Relaxed point defects in MoSe2 (R3m)

Each is one defect in a periodic cell, named by the atoms that it adds and removes. Nearby atoms may have rearranged, and its site needn't be the most stable one. Unless it was free, the lattice is the bulk crystal's, which may come from another functional.

One interstitial Pd atom (Mo16PdSe32, charge +2), relaxed in HSE06:
49
Lattice="6.6165 -3.82 -6.5329 0 7.64 -6.5329 6.6165 3.82 6.5329" pbc="T T T"
Se 6.624 3.82 -8.189
Se 11.578 6.681 -7.944
Mo 8.222 -0.945 -6.554
Mo 6.617 1.907 -6.553
Mo 4.962 4.775 -6.565
Mo 3.303 7.591 -6.563
Mo 6.62 7.591 -6.563
Mo 9.892 1.942 -6.55
Mo 11.578 4.721 -6.484
Mo 8.278 4.777 -6.545
Mo 0.047 7.665 -6.486
Mo 9.876 7.666 -6.486
Se 6.597 -1.877 -4.875
Se 4.961 0.965 -4.917
Se 8.258 0.965 -4.917
Se 3.314 3.822 -4.922
Se 6.608 3.822 -4.922
Se 9.888 3.825 -4.874
Se 1.673 6.657 -4.882
Se 4.961 6.664 -4.926
Se 8.249 6.657 -4.882
Se 11.578 6.687 -4.862
Se 4.961 -0.97 -1.681
Se 1.643 4.783 -1.665
Se 8.279 4.783 -1.665
Se 9.915 7.639 -1.656
Se 8.289 -0.958 -1.647
Se 3.305 1.911 -1.625
Se 6.616 1.911 -1.625
Se 9.935 1.899 -1.641
Se 13.22 1.899 -1.641
Se 4.96 4.776 -1.618
Se 11.577 4.769 -1.649
Se 3.317 7.653 -1.644
Se 6.604 7.653 -1.643
Mo 4.961 2.857 0.042
Mo 8.317 2.875 -0.021
Mo 11.578 2.856 -0.005
Mo 9.922 5.726 -0.02
Mo 6.648 5.762 -0.017
Mo 8.262 8.597 -0.012
Se 3.188 1.84 1.559
Se 6.734 1.84 1.559
Se 8.281 4.785 1.617
Se 4.961 4.914 1.569
Se 9.942 1.943 1.658
Se 6.651 7.645 1.659
Pd 4.963 2.862 2.818
Se 8.25 2.862 4.887

One interstitial Pd atom (Mo16PdSe32, charge +1, atomic moments summing to 0.9 μB), relaxed in HSE06:
49
Lattice="6.6165 -3.82 -6.5329 0 7.64 -6.5329 6.6165 3.82 6.5329" pbc="T T T"
Mo 6.661 3.846 -13.002
Se 6.625 3.826 -8.191
Se 11.578 6.682 -7.94
Mo 8.227 -0.941 -6.564
Mo 6.615 1.908 -6.563
Mo 9.89 1.937 -6.562
Mo 4.962 4.778 -6.567
Mo 3.305 7.595 -6.567
Mo 6.619 7.595 -6.567
Mo 11.578 4.721 -6.468
Mo 8.278 4.778 -6.542
Mo 9.879 7.665 -6.469
Se 6.605 -1.868 -4.874
Se 4.961 0.966 -4.924
Se 8.256 0.963 -4.924
Se 3.318 3.816 -4.927
Se 6.605 3.817 -4.927
Se 9.884 3.808 -4.874
Se 1.685 6.658 -4.878
Se 4.962 6.669 -4.925
Se 8.238 6.658 -4.877
Se 11.578 6.684 -4.847
Se 4.961 -0.966 -1.684
Se 1.642 4.782 -1.676
Se 8.279 4.782 -1.676
Se 11.577 4.762 -1.658
Se 9.913 7.646 -1.659
Se 8.298 -0.953 -1.64
Se 3.313 1.915 -1.628
Se 6.608 1.915 -1.627
Se 9.935 1.886 -1.64
Se 4.96 4.767 -1.625
Se 3.324 7.66 -1.639
Se 6.598 7.66 -1.639
Mo 4.961 2.861 0.037
Mo 8.313 2.879 -0.032
Mo 11.578 2.855 -0.007
Mo 9.925 5.728 -0.031
Mo 6.65 5.756 -0.029
Mo 8.262 8.598 -0.01
Se 3.176 1.836 1.578
Se 6.746 1.836 1.578
Se 8.283 4.783 1.609
Se 4.961 4.923 1.582
Se 9.934 1.951 1.659
Se 6.656 7.628 1.659
Pd 4.962 2.861 2.82
Se 8.241 2.868 4.893
Se 6.604 5.707 4.893

One interstitial Pd atom (Mo16PdSe32), relaxed in HSE06:
49
Lattice="6.6165 -3.82 -6.5329 0 7.64 -6.5329 6.6165 3.82 6.5329" pbc="T T T"
Pd 8.271 4.76 -9.514
Se 6.487 3.75 -8.179
Mo 8.273 4.774 -6.605
Mo 3.31 1.908 -6.519
Mo 6.607 1.881 -6.529
Mo 4.932 4.778 -6.526
Se 6.638 -1.918 -4.945
Se 4.963 0.947 -4.883
Se 8.272 0.934 -4.907
Se 3.302 3.821 -4.882
Se 6.639 3.831 -4.939
Se 9.907 3.832 -4.939
Se 1.656 6.705 -4.941
Se 4.942 6.695 -4.903
Se 8.273 6.659 -4.937
Se 11.603 6.696 -4.903
Se 3.328 1.92 -1.664
Se 13.216 1.92 -1.664
Se 1.655 4.792 -1.652
Se 8.272 10.485 -1.664
Se 4.975 -0.961 -1.648
Se 8.271 -0.813 -1.646
Se 6.623 1.926 -1.635
Se 9.921 1.926 -1.636
Se 4.983 4.768 -1.636
Se 8.272 4.772 -1.617
Se 11.56 4.769 -1.636
Se 3.44 7.57 -1.646
Se 6.635 7.627 -1.636
Se 9.909 7.627 -1.636
Mo 3.313 -0.003 -0.045
Mo 6.599 0.023 0.008
Mo 9.947 0.023 0.007
Mo 1.656 2.872 -0.049
Mo 4.979 2.871 -0.007
Mo 8.273 2.86 0.015
Mo 11.567 2.871 -0.007
Mo 3.322 5.701 0.004
Mo 6.62 5.728 0.013
Mo 4.997 8.598 0.006
Mo 8.273 8.58 -0.007
Se 3.29 1.902 1.589
Se 4.965 4.767 1.65
Se 6.611 1.913 1.651
Se 9.934 1.913 1.651
Se 8.273 4.772 1.651
Se 6.626 7.641 1.651
Se 4.953 2.859 4.884
Mo 6.617 3.817 6.487
